Relaxed structures from a DFT study of gaseous SiCl(NH3); name: amminechlorosilicon

They can include metastable forms and fragments. An ion may have rearranged or come apart. Learned potentials proposed many of the starting structures.

The neutral form of SiCl(NH3) (1 Cl, 3 H, 1 N and 1 Si atoms, doublet), relaxed in ωB97X-D3(BJ):
6
pbc="F F F"
Si -0.495 0.165 -1.522
Cl -0.307 -1.952 -1.201
N 0.121 0.428 0.43
H 0.168 1.407 0.695
H -0.524 -0.054 1.051
H 1.038 0.006 0.548

The cation of SiCl(NH3) (1 Cl, 3 H, 1 N and 1 Si atoms, charge +1, singlet), relaxed in ωB97X-D3(BJ):
6
pbc="F F F"
Si -0.722 -0.447 -1.293
Cl -0.077 -2.236 -0.628
N 0.083 0.541 0.257
H -0.073 1.55 0.209
H -0.303 0.208 1.145
H 1.093 0.384 0.31

The anion of SiCl(NH3) (1 Cl, 3 H, 1 N and 1 Si atoms, charge -1, triplet), relaxed in ωB97X-D3(BJ):
6
pbc="F F F"
Si -0.101 -0.857 -2.366
Cl 1.321 -1.738 -0.883
N -0.247 0.911 0.979
H -1.064 0.402 1.303
H -0.415 1.054 -0.017
H 0.506 0.228 0.983
